Relaxed crystal structures

Tl2TiO3 (Pnma), relaxed in r2SCAN:
{"group": "Pnma", "cell": {"a": 12.624, "b": 3.065, "c": 10.161}, "sites": [["Tl", "4c", 0.1436, 0.25, 0.1407], ["Tl", "4c", 0.1099, 0.25, 0.7845], ["Ti", "4c", 0.3919, 0.25, 0.9621], ["O", "4c", 0.4825, 0.75, 0.8952], ["O", "4c", 0.3258, 0.75, 0.0595], ["O", "4c", 0.3057, 0.25, 0.8198]]}
